Relaxed structures from a DFT study of an adlayer of NiCp on Si-terminated NiSi2(111)

They can include metastable forms and reference structures, such as a clean host or a free molecule. Learned potentials proposed many of the starting structures, and made any amorphous part.

A slab (C15H15Ni39Si72), relaxed in rev-vdW-DF2 with the first 54 atoms held:
141
Lattice="11.5344 0 0 -5.7672 9.9891 0 0 0 30" pbc="T T F"
Si 0 2.22 6
Si 3.845 2.22 6
Si 7.69 2.22 6
Si -1.922 5.55 6
Si 1.922 5.55 6
Si 5.767 5.55 6
Si -3.845 8.879 6
Si 0 8.879 6
Si 3.845 8.879 6
Ni 1.922 1.11 6.785
Ni 5.767 1.11 6.785
Ni 9.612 1.11 6.785
Ni 0 4.44 6.785
Ni 3.845 4.44 6.785
Ni 7.69 4.44 6.785
Ni -1.922 7.769 6.785
Ni 1.922 7.769 6.785
Ni 5.767 7.769 6.785
Si 0 0 7.57
Si 3.845 0 7.57
Si 7.69 0 7.57
Si -1.922 3.33 7.57
Si 1.922 3.33 7.57
Si 5.767 3.33 7.57
Si -3.845 6.659 7.57
Si 0 6.659 7.57
Si 3.845 6.659 7.57
Si 1.922 1.11 9.139
Si 5.767 1.11 9.139
Si 9.612 1.11 9.139
Si 0 4.44 9.139
Si 3.845 4.44 9.139
Si 7.69 4.44 9.139
Si -1.922 7.769 9.139
Si 1.922 7.769 9.139
Si 5.767 7.769 9.139
Ni 0 0 9.924
Ni 3.845 0 9.924
Ni 7.69 0 9.924
Ni -1.922 3.33 9.924
Ni 1.922 3.33 9.924
Ni 5.767 3.33 9.924
Ni -3.845 6.659 9.924
Ni 0 6.659 9.924
Ni 3.845 6.659 9.924
Si 0 2.22 10.709
Si 3.845 2.22 10.709
Si 7.69 2.22 10.709
Si -1.922 5.55 10.709
Si 1.922 5.55 10.709
Si 5.767 5.55 10.709
Si -3.845 8.879 10.709
Si 0 8.879 10.709
Si 3.845 8.879 10.709
Si -1.899 3.319 12.28
Si 1.957 3.316 12.278
Si 5.796 3.312 12.279
Si -3.811 6.646 12.278
Si 0.029 6.641 12.279
Si 3.868 6.649 12.28
Si -5.739 9.971 12.279
Si -1.899 9.978 12.28
Si 1.957 9.975 12.278
Ni 0.027 2.209 13.022
Ni 5.794 5.539 13.022
Ni 0.026 8.869 13.022
Ni 3.88 2.208 13.073
Ni 7.72 2.2 13.064
Ni -1.887 5.538 13.073
Ni 1.952 5.53 13.064
Ni -3.815 8.86 13.064
Ni 3.88 8.868 13.073
Si 1.954 1.091 13.851
Si 5.8 1.095 13.887
Si 9.641 1.095 13.885
Si 0.032 4.425 13.887
Si 3.874 4.424 13.885
Si 7.721 4.421 13.851
Si -1.893 7.754 13.885
Si 1.954 7.751 13.851
Si 5.8 7.755 13.887
Si 0.05 2.179 15.32
Si 5.818 5.509 15.32
Si 0.05 8.838 15.32
Si 3.901 2.181 15.495
Si 7.732 2.164 15.484
Si -1.867 5.51 15.494
Si 1.965 5.494 15.484
Si -3.802 8.824 15.484
Si 3.901 8.84 15.495
Ni 1.962 1.067 16.119
Ni 7.729 4.396 16.118
Ni 1.962 7.726 16.119
Ni 5.813 1.049 16.189
Ni 9.676 1.077 16.182
Ni 0.046 4.379 16.189
Ni 3.909 4.407 16.182
Ni -1.858 7.736 16.181
Ni 5.814 7.709 16.189
Si 5.831 3.232 16.992
Si 2.035 3.291 16.995
Si -3.732 6.62 16.995
Si 0.063 6.562 16.992
Si -5.704 9.892 16.992
Si 2.035 9.95 16.995
Si 9.606 3.3 17.059
Si 3.84 6.631 17.059
Si -1.928 9.96 17.059
Ni 0.113 2.142 17.586
Ni 5.88 5.47 17.586
Ni 0.112 8.8 17.586
C 3.714 0.11 19.073
C 9.479 3.438 19.073
C 3.717 6.771 19.073
H 3.341 1.122 19.281
C -0.623 3.114 19.341
H -2.434 4.447 19.281
C 5.148 6.438 19.343
H 3.345 7.783 19.282
C -0.623 9.767 19.344
H 5.917 0.532 19.482
H 7.653 2.172 19.485
C 8.738 2.263 19.538
H 0.146 3.872 19.476
H 1.883 5.515 19.481
C 2.969 5.6 19.536
H 5.92 7.192 19.481
H -3.887 8.843 19.48
C -2.801 8.928 19.536
C -0.562 1.779 19.78
C 5.2 5.103 19.78
C -0.57 8.432 19.782
C 9.62 1.281 19.907
C 3.845 4.612 19.904
C -1.925 7.94 19.905
H 9.359 0.268 20.212
H 0.327 1.282 20.167
H 3.577 3.6 20.207
H 6.085 4.599 20.167
H -2.193 6.928 20.208
H 0.315 7.929 20.169

A slab (C15H15Ni39Si72), relaxed in rev-vdW-DF2 with the first 54 atoms held:
141
Lattice="11.5344 0 0 -5.7672 9.9891 0 0 0 30" pbc="T T F"
Si 0 2.22 6
Si 3.845 2.22 6
Si 7.69 2.22 6
Si -1.922 5.55 6
Si 1.922 5.55 6
Si 5.767 5.55 6
Si -3.845 8.879 6
Si 0 8.879 6
Si 3.845 8.879 6
Ni 1.922 1.11 6.785
Ni 5.767 1.11 6.785
Ni 9.612 1.11 6.785
Ni 0 4.44 6.785
Ni 3.845 4.44 6.785
Ni 7.69 4.44 6.785
Ni -1.922 7.769 6.785
Ni 1.922 7.769 6.785
Ni 5.767 7.769 6.785
Si 0 0 7.57
Si 3.845 0 7.57
Si 7.69 0 7.57
Si -1.922 3.33 7.57
Si 1.922 3.33 7.57
Si 5.767 3.33 7.57
Si -3.845 6.659 7.57
Si 0 6.659 7.57
Si 3.845 6.659 7.57
Si 1.922 1.11 9.139
Si 5.767 1.11 9.139
Si 9.612 1.11 9.139
Si 0 4.44 9.139
Si 3.845 4.44 9.139
Si 7.69 4.44 9.139
Si -1.922 7.769 9.139
Si 1.922 7.769 9.139
Si 5.767 7.769 9.139
Ni 0 0 9.924
Ni 3.845 0 9.924
Ni 7.69 0 9.924
Ni -1.922 3.33 9.924
Ni 1.922 3.33 9.924
Ni 5.767 3.33 9.924
Ni -3.845 6.659 9.924
Ni 0 6.659 9.924
Ni 3.845 6.659 9.924
Si 0 2.22 10.709
Si 3.845 2.22 10.709
Si 7.69 2.22 10.709
Si -1.922 5.55 10.709
Si 1.922 5.55 10.709
Si 5.767 5.55 10.709
Si -3.845 8.879 10.709
Si 0 8.879 10.709
Si 3.845 8.879 10.709
Si -1.889 3.3 12.281
Si 1.944 3.321 12.273
Si 5.805 3.299 12.27
Si -3.81 6.641 12.272
Si 0.035 6.646 12.28
Si 3.863 6.642 12.278
Si -5.739 9.98 12.283
Si -1.876 9.977 12.277
Si 1.949 9.977 12.283
Ni 3.868 2.209 13.026
Ni -1.889 5.524 13.026
Ni 5.8 5.507 13.031
Ni -3.789 8.873 13.035
Ni 0.037 2.205 13.072
Ni 7.728 2.203 13.09
Ni 1.946 5.53 13.077
Ni 0.038 8.856 13.085
Ni 3.861 8.866 13.052
Si 5.809 7.747 13.737
Si 1.955 1.089 13.882
Si 5.8 1.093 13.874
Si 9.654 1.089 13.892
Si 0.033 4.413 13.898
Si 3.879 4.431 13.872
Si 7.722 4.417 13.895
Si 1.962 7.747 13.913
Si -1.886 7.754 13.873
Si 3.899 2.219 15.32
Si -1.872 5.523 15.321
Si 5.851 5.497 15.411
Si 3.895 8.85 15.43
Si -3.745 8.877 15.434
Si 0.061 2.191 15.502
Si 7.765 2.194 15.518
Si 1.946 5.523 15.482
Si 0.076 8.847 15.503
Ni 5.867 7.739 15.944
Ni 9.698 1.039 16.189
Ni 1.993 1.085 16.184
Ni 5.814 1.097 16.16
Ni 0.02 4.419 16.199
Ni 7.75 4.423 16.21
Ni 3.903 4.457 16.169
Ni -1.867 7.743 16.157
Ni 2.011 7.732 16.251
Si 4.039 6.701 16.927
Si 1.94 3.359 16.988
Si 5.862 3.359 16.997
Si 0.082 6.669 16.999
Si 5.855 9.829 16.983
Si 1.981 9.978 16.956
Si -1.863 3.242 17.078
Si 7.632 6.732 17.095
Si -1.844 9.922 17.059
Ni 3.901 2.28 17.576
Ni -1.906 5.61 17.576
Ni 5.81 7.697 18.364
C 9.605 3.094 19.095
C -1.87 9.759 19.076
C 3.444 1.168 19.339
H 8.915 2.268 19.31
H -2.541 8.919 19.292
C -2.357 4.5 19.35
H 2.402 1.449 19.472
H 0.08 2.14 19.491
C -0.538 3.037 19.549
H 8.137 4.788 19.481
H 0.165 8.846 19.469
C -0.476 9.727 19.529
C 4.563 1.906 19.767
C -1.225 5.218 19.776
H 3.464 6.765 19.824
C 5.683 0.999 19.892
C -0.119 4.294 19.901
C 4.46 7.189 19.931
H 4.057 9.399 19.918
C 4.771 8.583 20
H 4.534 2.926 20.147
H 5.772 5.369 20.066
H -1.224 6.243 20.147
C 5.678 6.452 20.074
H 6.69 1.295 20.186
H 0.896 4.574 20.182
C 6.742 7.395 20.235
C 6.181 8.71 20.196
H -4.805 9.641 20.318
H -3.745 7.152 20.401

A slab (C15H15Ni39Si72), relaxed in rev-vdW-DF2 with the first 54 atoms held:
141
Lattice="11.5344 0 0 -5.7672 9.9891 0 0 0 30" pbc="T T F"
Si 0 2.22 6
Si 3.845 2.22 6
Si 7.69 2.22 6
Si -1.922 5.55 6
Si 1.922 5.55 6
Si 5.767 5.55 6
Si -3.845 8.879 6
Si 0 8.879 6
Si 3.845 8.879 6
Ni 1.922 1.11 6.785
Ni 5.767 1.11 6.785
Ni 9.612 1.11 6.785
Ni 0 4.44 6.785
Ni 3.845 4.44 6.785
Ni 7.69 4.44 6.785
Ni -1.922 7.769 6.785
Ni 1.922 7.769 6.785
Ni 5.767 7.769 6.785
Si 0 0 7.57
Si 3.845 0 7.57
Si 7.69 0 7.57
Si -1.922 3.33 7.57
Si 1.922 3.33 7.57
Si 5.767 3.33 7.57
Si -3.845 6.659 7.57
Si 0 6.659 7.57
Si 3.845 6.659 7.57
Si 1.922 1.11 9.139
Si 5.767 1.11 9.139
Si 9.612 1.11 9.139
Si 0 4.44 9.139
Si 3.845 4.44 9.139
Si 7.69 4.44 9.139
Si -1.922 7.769 9.139
Si 1.922 7.769 9.139
Si 5.767 7.769 9.139
Ni 0 0 9.924
Ni 3.845 0 9.924
Ni 7.69 0 9.924
Ni -1.922 3.33 9.924
Ni 1.922 3.33 9.924
Ni 5.767 3.33 9.924
Ni -3.845 6.659 9.924
Ni 0 6.659 9.924
Ni 3.845 6.659 9.924
Si 0 2.22 10.709
Si 3.845 2.22 10.709
Si 7.69 2.22 10.709
Si -1.922 5.55 10.709
Si 1.922 5.55 10.709
Si 5.767 5.55 10.709
Si -3.845 8.879 10.709
Si 0 8.879 10.709
Si 3.845 8.879 10.709
Si -1.891 3.3 12.281
Si 1.942 3.321 12.273
Si 5.803 3.298 12.27
Si -3.812 6.641 12.272
Si 0.033 6.646 12.28
Si 3.862 6.642 12.278
Si -5.741 9.98 12.283
Si -1.877 9.977 12.277
Si 1.947 9.977 12.283
Ni 3.867 2.209 13.026
Ni -1.891 5.524 13.026
Ni 5.798 5.507 13.031
Ni -3.792 8.873 13.035
Ni 0.035 2.205 13.072
Ni 7.726 2.203 13.09
Ni 1.944 5.53 13.077
Ni 0.036 8.856 13.085
Ni 3.859 8.867 13.052
Si 5.806 7.747 13.736
Si 1.952 1.089 13.882
Si 5.798 1.092 13.876
Si 9.652 1.089 13.894
Si 0.031 4.413 13.899
Si 3.877 4.43 13.871
Si 7.72 4.416 13.895
Si 1.96 7.748 13.912
Si -1.889 7.753 13.873
Si 3.896 2.219 15.321
Si -1.876 5.523 15.321
Si 5.848 5.496 15.411
Si -3.749 8.877 15.434
Si 3.891 8.851 15.43
Si 0.057 2.192 15.503
Si 7.762 2.193 15.52
Si 1.942 5.522 15.481
Si 0.071 8.847 15.503
Ni 5.862 7.739 15.943
Ni 9.694 1.039 16.191
Ni 1.988 1.085 16.183
Ni 5.81 1.096 16.162
Ni 0.016 4.42 16.2
Ni 7.747 4.422 16.21
Ni 3.899 4.456 16.168
Ni -1.871 7.743 16.156
Ni 2.007 7.732 16.249
Si 4.033 6.7 16.921
Si 1.936 3.359 16.988
Si 5.857 3.358 16.998
Si 0.077 6.67 16.998
Si 5.851 9.828 16.986
Si 1.977 9.978 16.957
Si -1.866 3.242 17.082
Si 7.626 6.733 17.094
Si -1.85 9.922 17.059
Ni 3.896 2.279 17.577
Ni -1.913 5.612 17.576
Ni 5.801 7.692 18.362
C 9.603 3.102 19.099
C -1.886 9.757 19.076
C 3.432 1.166 19.339
H 8.921 2.271 19.32
C -2.375 4.506 19.345
H -2.561 8.919 19.287
H 2.389 1.449 19.469
H 0.087 2.173 19.509
H 8.115 4.783 19.471
H 0.145 8.838 19.472
C -0.493 9.72 19.532
C -0.541 3.063 19.56
C 4.551 1.901 19.769
C -1.253 5.239 19.771
H 3.45 6.719 19.797
C 5.669 0.991 19.896
C -0.138 4.326 19.907
C 4.439 7.157 19.913
H 4.005 9.362 19.903
C 4.73 8.555 19.991
H 5.775 5.354 20.054
H -1.265 6.264 20.14
C 5.666 6.437 20.065
H 6.676 1.284 20.193
H 4.524 2.921 20.151
H 0.873 4.619 20.191
C 6.716 7.394 20.242
C 6.136 8.701 20.202
H -4.864 9.639 20.334
H -3.77 7.165 20.418

A slab (C20H20Ni40Si72), relaxed in rev-vdW-DF2 with the first 54 atoms held:
152
Lattice="11.5344 0 0 -5.7672 9.9891 0 0 0 30" pbc="T T F"
Si 0 2.22 6
Si 3.845 2.22 6
Si 7.69 2.22 6
Si -1.922 5.55 6
Si 1.922 5.55 6
Si 5.767 5.55 6
Si -3.845 8.879 6
Si 0 8.879 6
Si 3.845 8.879 6
Ni 1.922 1.11 6.785
Ni 5.767 1.11 6.785
Ni 9.612 1.11 6.785
Ni 0 4.44 6.785
Ni 3.845 4.44 6.785
Ni 7.69 4.44 6.785
Ni -1.922 7.769 6.785
Ni 1.922 7.769 6.785
Ni 5.767 7.769 6.785
Si 0 0 7.57
Si 3.845 0 7.57
Si 7.69 0 7.57
Si -1.922 3.33 7.57
Si 1.922 3.33 7.57
Si 5.767 3.33 7.57
Si -3.845 6.659 7.57
Si 0 6.659 7.57
Si 3.845 6.659 7.57
Si 1.922 1.11 9.139
Si 5.767 1.11 9.139
Si 9.612 1.11 9.139
Si 0 4.44 9.139
Si 3.845 4.44 9.139
Si 7.69 4.44 9.139
Si -1.922 7.769 9.139
Si 1.922 7.769 9.139
Si 5.767 7.769 9.139
Ni 0 0 9.924
Ni 3.845 0 9.924
Ni 7.69 0 9.924
Ni -1.922 3.33 9.924
Ni 1.922 3.33 9.924
Ni 5.767 3.33 9.924
Ni -3.845 6.659 9.924
Ni 0 6.659 9.924
Ni 3.845 6.659 9.924
Si 0 2.22 10.709
Si 3.845 2.22 10.709
Si 7.69 2.22 10.709
Si -1.922 5.55 10.709
Si 1.922 5.55 10.709
Si 5.767 5.55 10.709
Si -3.845 8.879 10.709
Si 0 8.879 10.709
Si 3.845 8.879 10.709
Si 7.72 0 12.274
Si -1.9 3.319 12.285
Si 1.958 3.31 12.295
Si 5.798 3.318 12.287
Si -3.826 6.634 12.27
Si 0.04 6.626 12.292
Si 3.862 6.62 12.288
Si -5.745 9.983 12.262
Si -1.881 9.976 12.277
Ni 0.025 2.201 13.043
Ni -3.829 8.864 13.015
Ni 0.052 8.858 13.038
Ni 3.878 8.854 12.994
Ni 3.889 2.199 13.059
Ni 7.719 2.212 13.092
Ni -1.903 5.533 13.051
Ni 1.954 5.509 13.106
Ni 5.791 5.537 13.065
Si 1.952 1.096 13.807
Si 1.965 7.747 13.842
Si -1.892 7.763 13.778
Si 5.801 1.081 13.901
Si 9.65 1.087 13.866
Si 0.006 4.41 13.876
Si 3.897 4.408 13.907
Si 7.716 4.445 13.902
Si 5.806 7.753 13.867
Si 3.915 8.867 15.29
Si -3.797 8.866 15.367
Si 0.115 8.873 15.44
Si 0.041 2.187 15.457
Si 3.927 2.171 15.468
Si 7.736 2.226 15.483
Si -1.886 5.541 15.457
Si 5.788 5.539 15.488
Si 1.996 5.5 15.565
Ni -1.828 7.792 16.015
Ni 1.983 1.093 16.057
Ni 2.038 7.735 16.116
Ni 5.804 1.069 16.229
Ni 9.684 1.1 16.154
Ni -0.003 4.401 16.156
Ni 3.922 4.362 16.2
Ni 7.728 4.533 16.207
Ni 5.839 7.769 16.162
Si 7.737 0.006 16.931
Si 1.941 3.279 16.917
Si 0.048 6.66 16.878
Si 5.91 3.311 17.022
Si 9.538 3.321 17.021
Si -3.717 6.81 17.012
Si 3.961 6.579 17.075
Si -1.963 9.938 17.052
Si -5.574 9.982 17.101
Ni 3.927 8.934 17.558
Ni -2.215 8.014 18.42
Ni 2.005 0.686 18.461
Ni 7.697 3.459 18.517
C 1.815 3.139 18.903
C -0.079 6.79 18.858
H -0.315 2.343 19.103
H -1.715 5.22 19.137
C 3.994 6.473 19.099
H 0.551 8.983 19.088
H 4.045 2.83 19.247
H 1.666 4.197 19.214
H 0.827 6.243 19.208
C 3.478 7.853 19.343
C -0.172 8.204 19.331
C 0.738 2.206 19.35
H 3.383 5.613 19.402
H 6.098 5.698 19.398
C -1.37 6.228 19.355
H 8.839 1.108 19.529
H 6.146 1.319 19.533
C 3.034 2.483 19.451
C 5.404 6.529 19.505
H 2.43 8.079 19.522
C 4.566 8.656 19.727
C 5.736 7.812 19.843
C 8.266 1.966 19.872
C 6.851 2.077 19.869
H 6.742 8.173 20.056
H 4.486 9.671 20.112
C -1.993 7.123 20.244
C -1.238 8.353 20.225
C 1.249 1.267 20.266
C 2.684 1.439 20.308
C 8.8 3.206 20.37
C 6.513 3.382 20.371
H -1.682 3.424 20.535
H 5.508 3.769 20.521
C 7.712 4.06 20.698
H -2.874 6.926 20.849
H -1.44 9.236 20.821
H 0.671 0.564 20.863
H 3.373 0.883 20.936
H 7.778 5.055 21.127

A slab (C20H20Ni40Si72), relaxed in rev-vdW-DF2 with the first 54 atoms held:
152
Lattice="11.5344 0 0 -5.7672 9.9891 0 0 0 30" pbc="T T F"
Si 0 2.22 6
Si 3.845 2.22 6
Si 7.69 2.22 6
Si -1.922 5.55 6
Si 1.922 5.55 6
Si 5.767 5.55 6
Si -3.845 8.879 6
Si 0 8.879 6
Si 3.845 8.879 6
Ni 1.922 1.11 6.785
Ni 5.767 1.11 6.785
Ni 9.612 1.11 6.785
Ni 0 4.44 6.785
Ni 3.845 4.44 6.785
Ni 7.69 4.44 6.785
Ni -1.922 7.769 6.785
Ni 1.922 7.769 6.785
Ni 5.767 7.769 6.785
Si 0 0 7.57
Si 3.845 0 7.57
Si 7.69 0 7.57
Si -1.922 3.33 7.57
Si 1.922 3.33 7.57
Si 5.767 3.33 7.57
Si -3.845 6.659 7.57
Si 0 6.659 7.57
Si 3.845 6.659 7.57
Si 1.922 1.11 9.139
Si 5.767 1.11 9.139
Si 9.612 1.11 9.139
Si 0 4.44 9.139
Si 3.845 4.44 9.139
Si 7.69 4.44 9.139
Si -1.922 7.769 9.139
Si 1.922 7.769 9.139
Si 5.767 7.769 9.139
Ni 0 0 9.924
Ni 3.845 0 9.924
Ni 7.69 0 9.924
Ni -1.922 3.33 9.924
Ni 1.922 3.33 9.924
Ni 5.767 3.33 9.924
Ni -3.845 6.659 9.924
Ni 0 6.659 9.924
Ni 3.845 6.659 9.924
Si 0 2.22 10.709
Si 3.845 2.22 10.709
Si 7.69 2.22 10.709
Si -1.922 5.55 10.709
Si 1.922 5.55 10.709
Si 5.767 5.55 10.709
Si -3.845 8.879 10.709
Si 0 8.879 10.709
Si 3.845 8.879 10.709
Si -1.891 3.322 12.27
Si 1.96 3.326 12.28
Si 5.806 3.317 12.261
Si -3.816 6.638 12.268
Si 0.036 6.646 12.296
Si 3.856 6.662 12.29
Si -1.89 9.958 12.28
Si 1.945 9.96 12.289
Si 5.771 9.974 12.281
Ni 0.018 2.222 13.031
Ni 3.914 2.206 13.043
Ni 7.722 2.198 13.029
Ni 5.785 5.536 13.027
Ni -3.838 8.84 13.031
Ni -1.891 5.532 13.073
Ni 1.958 5.534 13.076
Ni 0.029 8.86 13.085
Ni 3.86 8.873 13.098
Si 1.95 1.097 13.712
Si 5.815 1.08 13.916
Si 9.66 1.104 13.899
Si 0.044 4.419 13.893
Si 3.874 4.417 13.896
Si 7.717 4.421 13.862
Si 1.951 7.748 13.933
Si -1.909 7.758 13.88
Si 5.78 7.76 13.899
Si 7.749 2.179 15.334
Si 5.808 5.533 15.321
Si 0.027 2.192 15.424
Si 3.962 2.203 15.423
Si -3.817 8.828 15.407
Si -1.853 5.522 15.455
Si 2.007 5.535 15.503
Si 0.041 8.854 15.522
Si 3.857 8.866 15.566
Ni 2.004 1.081 15.907
Ni 7.74 4.422 16.147
Ni 9.693 1.094 16.196
Ni 0.119 4.368 16.196
Ni 3.901 4.403 16.203
Ni 1.931 7.718 16.228
Ni -1.894 7.755 16.198
Ni 5.802 7.764 16.208
Ni 5.836 1.076 16.25
Si 2.004 3.167 16.905
Si -3.789 6.674 16.95
Si 3.777 0.026 16.97
Si 0.195 0.063 17.006
Si 5.821 3.262 17.033
Si 0.011 6.567 16.983
Si 1.953 9.909 17.118
Si -1.796 3.559 17.187
Si 3.867 6.74 17.182
Ni 7.863 2.286 17.59
Ni 5.838 5.473 17.581
Ni 1.974 1.093 18.32
Ni -0.624 5.028 18.559
C 2.134 9.811 19.12
H 9.621 1.307 19.182
H 4.001 4.5 19.25
C 3.833 6.766 19.231
C 8.546 1.161 19.256
C 4.524 5.449 19.302
H -1.687 7.51 19.349
H 2.732 8.92 19.314
H 2.782 6.804 19.541
H 4.254 2.245 19.552
H 1.955 3.666 19.646
H 8.375 5.283 19.647
C 3.273 1.852 19.796
C 2.057 2.597 19.805
C 5.834 5.651 19.766
C -1.34 6.572 19.778
C 4.81 7.709 19.81
C 0.857 9.942 19.829
C 7.619 2.023 19.869
C -2.12 5.395 19.935
H 4.655 8.783 19.902
H 0.137 9.133 19.942
C 2.961 0.49 20.103
C 0.987 1.696 20.097
H 6.495 4.852 20.096
C 5.973 7.053 20.097
H -0.061 1.962 20.182
H 7.828 3.033 20.216
H -2.095 9.665 20.204
C 1.548 0.397 20.284
C 6.472 1.239 20.266
C -0.017 6.288 20.268
H 0.807 6.996 20.314
C -1.276 4.389 20.526
H 6.901 7.491 20.463
H -4.774 9.493 20.547
H 5.634 1.626 20.838
H -1.593 3.393 20.826
C 0.003 4.961 20.76
H 0.84 4.474 21.25

A slab (C20H20Ni40Si72), relaxed in rev-vdW-DF2 with the first 54 atoms held:
152
Lattice="11.5344 0 0 -5.7672 9.9891 0 0 0 30" pbc="T T F"
Si 0 2.22 6
Si 3.845 2.22 6
Si 7.69 2.22 6
Si -1.922 5.55 6
Si 1.922 5.55 6
Si 5.767 5.55 6
Si -3.845 8.879 6
Si 0 8.879 6
Si 3.845 8.879 6
Ni 1.922 1.11 6.785
Ni 5.767 1.11 6.785
Ni 9.612 1.11 6.785
Ni 0 4.44 6.785
Ni 3.845 4.44 6.785
Ni 7.69 4.44 6.785
Ni -1.922 7.769 6.785
Ni 1.922 7.769 6.785
Ni 5.767 7.769 6.785
Si 0 0 7.57
Si 3.845 0 7.57
Si 7.69 0 7.57
Si -1.922 3.33 7.57
Si 1.922 3.33 7.57
Si 5.767 3.33 7.57
Si -3.845 6.659 7.57
Si 0 6.659 7.57
Si 3.845 6.659 7.57
Si 1.922 1.11 9.139
Si 5.767 1.11 9.139
Si 9.612 1.11 9.139
Si 0 4.44 9.139
Si 3.845 4.44 9.139
Si 7.69 4.44 9.139
Si -1.922 7.769 9.139
Si 1.922 7.769 9.139
Si 5.767 7.769 9.139
Ni 0 0 9.924
Ni 3.845 0 9.924
Ni 7.69 0 9.924
Ni -1.922 3.33 9.924
Ni 1.922 3.33 9.924
Ni 5.767 3.33 9.924
Ni -3.845 6.659 9.924
Ni 0 6.659 9.924
Ni 3.845 6.659 9.924
Si 0 2.22 10.709
Si 3.845 2.22 10.709
Si 7.69 2.22 10.709
Si -1.922 5.55 10.709
Si 1.922 5.55 10.709
Si 5.767 5.55 10.709
Si -3.845 8.879 10.709
Si 0 8.879 10.709
Si 3.845 8.879 10.709
Si 7.724 0.003 12.294
Si -1.893 3.314 12.291
Si 1.95 3.293 12.268
Si 5.813 3.313 12.291
Si -3.818 6.65 12.287
Si 0.017 6.654 12.27
Si 3.878 6.653 12.272
Si -5.739 9.964 12.286
Si -1.903 9.963 12.284
Ni 0.029 2.188 13.041
Ni 3.884 2.194 13.034
Ni -1.892 5.539 13.043
Ni 1.946 5.525 12.991
Ni 5.796 5.543 13.049
Ni 0.034 8.868 13.037
Ni 7.738 2.217 13.1
Ni -3.822 8.857 13.099
Ni 3.873 8.865 13.059
Si 5.801 1.089 13.839
Si 0.028 4.414 13.79
Si 3.87 4.42 13.787
Si 1.949 7.74 13.815
Si 1.959 1.102 13.884
Si 9.661 1.084 13.89
Si 7.721 4.452 13.874
Si 5.777 7.747 13.915
Si -1.877 7.752 13.886
Si 1.957 5.512 15.332
Si 3.892 2.162 15.435
Si 0.038 8.851 15.445
Si 0.07 2.177 15.455
Si -1.871 5.54 15.457
Si 5.802 5.528 15.458
Si -3.819 8.839 15.499
Si 3.868 8.867 15.477
Si 7.769 2.21 15.557
Ni 0.049 4.399 16.038
Ni 3.872 4.388 16.034
Ni 5.841 1.083 16.11
Ni 1.947 7.723 16.068
Ni 1.971 1.107 16.194
Ni 9.703 1.08 16.178
Ni 7.732 4.478 16.155
Ni -1.849 7.721 16.19
Ni 5.688 7.688 16.229
Si -1.859 3.342 16.904
Si 5.791 3.317 16.885
Si -1.843 9.967 16.897
Si 1.946 3.411 17.04
Si 0.123 6.543 17.017
Si 3.743 6.5 17.048
Si -3.862 6.745 17.024
Si -5.686 9.889 17.013
Si 1.973 9.919 16.956
Ni 1.936 6.903 18.429
Ni 3.393 4.602 18.463
Ni 0.482 4.67 18.473
Ni 6.624 8.269 18.51
C 5.59 3.372 18.842
C -1.756 3.531 18.874
C 2.029 9.782 18.931
H 4.021 1.716 19.067
H 6.09 5.588 19.123
H -2.16 5.774 19.053
H 8.307 0.734 19.221
H -0.326 1.789 19.228
H 6.51 2.873 19.231
H 8.806 3.111 19.221
C 4.321 2.733 19.317
C 5.406 4.771 19.344
C -1.508 4.941 19.312
H 3.863 8.497 19.33
H 5.63 0.328 19.414
C -0.556 2.834 19.427
C 2.778 8.561 19.39
H 1.941 0.69 19.526
H -2.291 8.452 19.543
C 0.686 9.623 19.562
C -3.327 8.52 19.867
C -4.134 9.689 19.859
C 3.676 3.554 20.246
C 0.131 3.67 20.306
C 4.347 4.832 20.264
C -0.459 4.988 20.252
C 1.946 7.809 20.252
C 0.648 8.483 20.303
C -4.138 7.437 20.358
C 6.096 9.328 20.351
H 11.023 0.015 20.492
H 7.733 6.415 20.519
C 6.108 7.95 20.676
H 2.837 3.263 20.868
H 0.953 3.372 20.949
H 4.084 5.678 20.893
H -0.17 5.845 20.855
H -0.217 8.128 20.865
H 2.277 7.067 20.981
H 5.277 7.39 21.092
